Relaxed surfaces of TaZr4C5 (I4/m)

Miller indices refer to the conventional cell with roughly a = 7.4 Å, c = 4.7 Å. A slab's termination, or an adsorbate's site, needn't be the most stable one. Unless it was free, the lattice is the bulk crystal's, which may come from another functional.

A (001) slab (20 C, 4 Ta and 16 Zr atoms), relaxed in RPBE:
40
Lattice="7.3962 0 0 0 7.3962 0 0 0 22.0192" pbc="T T F"
C 5.252 0.72 7.488
C 0.72 2.144 7.488
C 3.698 3.698 7.543
C 6.676 5.252 7.488
C 2.144 6.676 7.488
Zr 2.941 1.473 7.57
Zr 5.923 2.941 7.57
Zr 1.473 4.455 7.57
Zr 4.455 5.923 7.57
Ta 0 0 7.729
C 0 0 9.847
C 2.974 1.529 9.815
C 5.867 2.974 9.815
Ta 3.698 3.698 9.837
C 1.529 4.422 9.815
C 4.422 5.867 9.815
Zr 5.166 0.741 9.865
Zr 0.741 2.23 9.865
Zr 6.655 5.166 9.865
Zr 2.23 6.655 9.865
Ta 0 0 12.182
C 5.227 0.724 12.204
Zr 2.957 1.468 12.154
C 0.724 2.169 12.204
Zr 5.928 2.957 12.154
C 3.698 3.698 12.172
Zr 1.468 4.439 12.154
C 6.672 5.227 12.204
Zr 4.439 5.928 12.154
C 2.169 6.672 12.204
Ta 3.698 3.698 14.29
Zr 5.171 0.757 14.45
Zr 0.757 2.225 14.45
Zr 6.639 5.171 14.45
Zr 2.225 6.639 14.45
C 0 0 14.476
C 2.978 1.554 14.532
C 5.842 2.978 14.532
C 1.554 4.418 14.532
C 4.418 5.842 14.532

A (001) slab with N added as an adsorbate (20 C, 1 N, 4 Ta and 16 Zr atoms), relaxed in RPBE with the first 20 atoms held:
41
Lattice="7.3962 0 0 0 7.3962 0 0 0 22.0192" pbc="T T F"
C 5.252 0.72 6.238
C 0.72 2.144 6.238
C 6.676 5.252 6.238
C 2.144 6.676 6.238
Zr 2.941 1.473 6.32
Zr 5.923 2.941 6.32
C 3.698 3.698 6.293
Zr 1.473 4.455 6.32
Zr 4.455 5.923 6.32
Ta 0 0 6.479
C 0 0 8.597
Zr 5.166 0.741 8.615
C 2.974 1.529 8.565
Zr 0.741 2.23 8.615
C 5.867 2.974 8.565
Ta 3.698 3.698 8.587
C 1.529 4.422 8.565
Zr 6.655 5.166 8.615
C 4.422 5.867 8.565
Zr 2.23 6.655 8.615
Zr 2.965 1.47 10.904
Zr 5.926 2.965 10.904
C 3.698 3.698 10.918
Zr 1.47 4.431 10.904
Zr 4.431 5.926 10.904
Ta 0 0.001 10.972
C 5.208 0.737 10.961
C 0.737 2.188 10.96
C 6.659 5.208 10.96
C 2.188 6.659 10.96
C 0 0 13.035
Ta 3.698 3.699 13.027
Zr 5.135 0.788 13.234
Zr 0.789 2.261 13.235
Zr 6.608 5.136 13.234
Zr 2.261 6.607 13.234
C 3.001 1.556 13.273
C 5.841 3.001 13.273
C 1.556 4.395 13.273
C 4.395 5.841 13.273
N 7.395 7.395 14.341

A (001) slab with N added as an adsorbate (20 C, 1 N, 4 Ta and 16 Zr atoms), relaxed in RPBE with the first 20 atoms held:
41
Lattice="7.3962 0 0 0 7.3962 0 0 0 22.0192" pbc="T T F"
C 5.252 0.72 6.238
C 0.72 2.144 6.238
C 6.676 5.252 6.238
C 2.144 6.676 6.238
Zr 2.941 1.473 6.32
Zr 5.923 2.941 6.32
C 3.698 3.698 6.293
Zr 1.473 4.455 6.32
Zr 4.455 5.923 6.32
Ta 0 0 6.479
C 0 0 8.597
Zr 5.166 0.741 8.615
C 2.974 1.529 8.565
Zr 0.741 2.23 8.615
C 5.867 2.974 8.565
Ta 3.698 3.698 8.587
C 1.529 4.422 8.565
Zr 6.655 5.166 8.615
C 4.422 5.867 8.565
Zr 2.23 6.655 8.615
Zr 4.439 5.916 10.839
Ta 7.381 0 10.922
Zr 2.97 1.462 10.897
C 0.722 2.174 10.937
Zr 5.925 2.967 10.895
C 3.7 3.702 10.914
Zr 1.475 4.444 10.894
C 5.229 0.716 10.963
C 6.668 5.23 10.972
C 2.179 6.674 10.963
Ta 3.649 3.624 13.049
Zr 5.215 0.848 13.241
Zr 0.754 2.243 13.174
Zr 6.727 5.157 13.22
Zr 2.169 6.708 13.198
C 0.065 7.388 13.205
C 2.968 1.569 13.259
C 5.856 2.952 13.301
C 1.494 4.424 13.266
C 4.314 5.499 13.959
N 4.688 6.47 14.634

A (310) slab (20 C, 4 Ta and 16 Zr atoms), relaxed in RPBE:
40
Lattice="4.6795 0 0 2.3397 11.6944 0 0 0 22.1321" pbc="T T F"
C 4.68 0.092 7.512
C 4.679 4.579 7.536
C 2.34 7.018 7.507
Zr 2.34 0.036 7.622
C 2.34 2.34 7.585
Zr 2.34 4.638 7.648
Zr 4.68 7.007 7.617
Zr 2.34 9.363 7.628
C 4.679 9.361 7.615
Ta 4.679 2.341 7.763
C 4.679 2.34 9.85
Zr 2.34 2.343 9.941
C 2.34 4.679 9.942
Zr 4.68 4.705 9.939
Zr 2.34 7.015 9.904
C 4.68 7.066 9.872
Ta 4.68 9.349 9.885
C 2.34 9.355 9.864
C 4.679 11.639 9.863
Zr 2.34 11.674 9.918
Zr 4.679 2.359 12.214
Ta 2.34 4.684 12.247
Zr 4.679 7.018 12.228
Zr 2.34 9.329 12.193
C 4.679 9.354 12.19
Zr 4.68 11.691 12.191
C 2.34 2.394 12.269
C 4.679 4.678 12.269
C 2.339 6.968 12.26
C 2.34 11.693 12.283
Ta 2.34 11.692 14.369
C 2.339 -0.001 14.548
Zr 2.34 2.303 14.51
C 2.34 4.673 14.517
Zr 4.679 4.67 14.504
Zr 2.339 7.026 14.515
Zr 4.679 9.395 14.484
C 4.679 2.247 14.62
C 4.68 7.015 14.625
C 2.34 9.455 14.596

A (310) slab with N added as an adsorbate (40 C, 1 N, 8 Ta and 32 Zr atoms), relaxed in RPBE with the first 40 atoms held:
81
Lattice="9.3589 0 0 2.3397 11.6944 0 0 0 22.1321" pbc="T T F"
C 4.68 0.092 6.262
C 9.359 0.092 6.262
C 2.34 2.34 6.335
C 7.02 2.34 6.335
C 4.679 4.579 6.286
C 9.359 4.579 6.286
C 2.34 7.018 6.257
C 7.019 7.018 6.257
Zr 2.34 0.036 6.372
Zr 7.019 0.036 6.372
Zr 2.34 4.638 6.398
Zr 7.019 4.638 6.398
Zr 4.68 7.007 6.367
Zr 9.359 7.007 6.367
Zr 2.34 9.363 6.378
C 4.679 9.361 6.365
Zr 7.019 9.363 6.378
C 9.359 9.361 6.365
Ta 4.679 2.341 6.513
Ta 9.359 2.341 6.513
C 4.679 2.34 8.6
C 9.359 2.34 8.6
C 4.68 7.066 8.622
C 9.359 7.066 8.622
Ta 4.68 9.349 8.635
Ta 9.359 9.349 8.635
C 2.34 9.355 8.614
C 7.019 9.355 8.614
C 4.679 11.639 8.613
C 9.359 11.639 8.613
Zr 2.34 2.343 8.691
Zr 7.019 2.343 8.691
C 2.34 4.679 8.692
Zr 4.68 4.705 8.689
C 7.019 4.679 8.692
Zr 9.359 4.705 8.689
Zr 2.34 7.015 8.654
Zr 7.019 7.015 8.654
Zr 2.34 11.674 8.668
Zr 7.019 11.674 8.668
Zr 2.34 0.002 10.94
Zr 2.339 9.322 10.946
Zr 7.02 9.33 10.935
C 4.68 9.358 10.941
C 9.359 9.354 10.938
Zr 9.359 11.691 10.934
C 4.682 0.001 11.035
C 2.339 2.373 11.024
Zr 4.681 2.357 10.969
C 7.019 2.393 11.021
Zr 9.357 2.358 10.967
Ta 2.34 4.686 11.024
C 4.707 4.68 11.031
Ta 7.019 4.686 10.998
C 9.332 4.679 11.03
C 2.341 6.988 11.009
Zr 4.68 7.022 10.979
C 7.019 6.973 11.009
Zr 9.359 7.021 10.979
C 11.696 11.69 11.037
C 2.34 4.671 13.092
Ta 7.031 11.691 13.114
Ta 11.686 11.69 13.118
Zr 4.685 9.405 13.231
Zr 9.353 9.394 13.227
C 2.341 0.009 13.297
Zr 2.339 2.255 13.297
Zr 7.02 2.293 13.259
Zr 4.725 4.682 13.287
C 7.02 4.674 13.269
Zr 9.313 4.683 13.286
Zr 7.018 7.049 13.259
Zr 2.343 7.067 13.313
C 2.338 9.431 13.341
C 7.022 9.454 13.34
C 9.359 11.691 13.295
C 4.689 2.234 13.356
C 9.349 2.224 13.357
C 4.695 7.039 13.361
C 9.343 7.035 13.36
N 2.337 4.727 14.395

A (310) slab with N added as an adsorbate (40 C, 1 N, 8 Ta and 32 Zr atoms), relaxed in RPBE with the first 40 atoms held:
81
Lattice="9.3589 0 0 2.3397 11.6944 0 0 0 22.1321" pbc="T T F"
C 4.68 0.092 6.262
C 9.359 0.092 6.262
C 2.34 2.34 6.335
C 7.02 2.34 6.335
C 4.679 4.579 6.286
C 9.359 4.579 6.286
C 2.34 7.018 6.257
C 7.019 7.018 6.257
Zr 2.34 0.036 6.372
Zr 7.019 0.036 6.372
Zr 2.34 4.638 6.398
Zr 7.019 4.638 6.398
Zr 4.68 7.007 6.367
Zr 9.359 7.007 6.367
Zr 2.34 9.363 6.378
C 4.679 9.361 6.365
Zr 7.019 9.363 6.378
C 9.359 9.361 6.365
Ta 4.679 2.341 6.513
Ta 9.359 2.341 6.513
C 4.679 2.34 8.6
C 9.359 2.34 8.6
C 4.68 7.066 8.622
C 9.359 7.066 8.622
Ta 4.68 9.349 8.635
Ta 9.359 9.349 8.635
C 2.34 9.355 8.614
C 7.019 9.355 8.614
C 4.679 11.639 8.613
C 9.359 11.639 8.613
Zr 2.34 2.343 8.691
Zr 7.019 2.343 8.691
C 2.34 4.679 8.692
Zr 4.68 4.705 8.689
C 7.019 4.679 8.692
Zr 9.359 4.705 8.689
Zr 2.34 7.015 8.654
Zr 7.019 7.015 8.654
Zr 2.34 11.674 8.668
Zr 7.019 11.674 8.668
Zr 2.343 0.006 10.932
Zr 2.336 9.329 10.943
Zr 7.022 9.328 10.943
C 9.358 9.354 10.939
Zr 9.362 11.691 10.93
C 4.688 0.003 11.033
C 2.341 2.393 11.019
Zr 4.683 2.363 10.962
C 7.02 2.391 11.01
Zr 9.357 2.354 10.951
Ta 2.336 4.669 10.994
C 4.678 4.668 11.018
Ta 7.013 4.682 11.003
C 9.363 4.669 11.013
C 2.325 6.967 11.03
Zr 4.682 7.016 11.014
C 7.03 6.969 11.012
Zr 9.347 7.015 10.972
C 4.68 9.367 10.952
C 11.696 11.69 11.032
Ta 4.712 0.004 13.114
Ta 9.344 0 13.112
Zr 7.032 2.298 13.247
C 7.056 4.632 13.237
Zr 9.358 4.635 13.244
Zr 9.362 9.404 13.23
Zr 4.689 9.484 13.239
C 7.018 -0.001 13.293
Zr 2.333 2.294 13.254
C 2.332 4.646 13.256
Zr 4.682 4.603 13.302
Zr 2.254 7.007 13.271
C 4.671 7.031 13.274
Zr 7.069 7.012 13.297
C 7.032 9.473 13.344
C 4.672 11.689 13.284
C 9.36 2.241 13.363
C 4.683 2.26 13.367
C 9.364 7.018 13.366
C 2.34 9.455 13.354
N 4.977 6.67 14.484
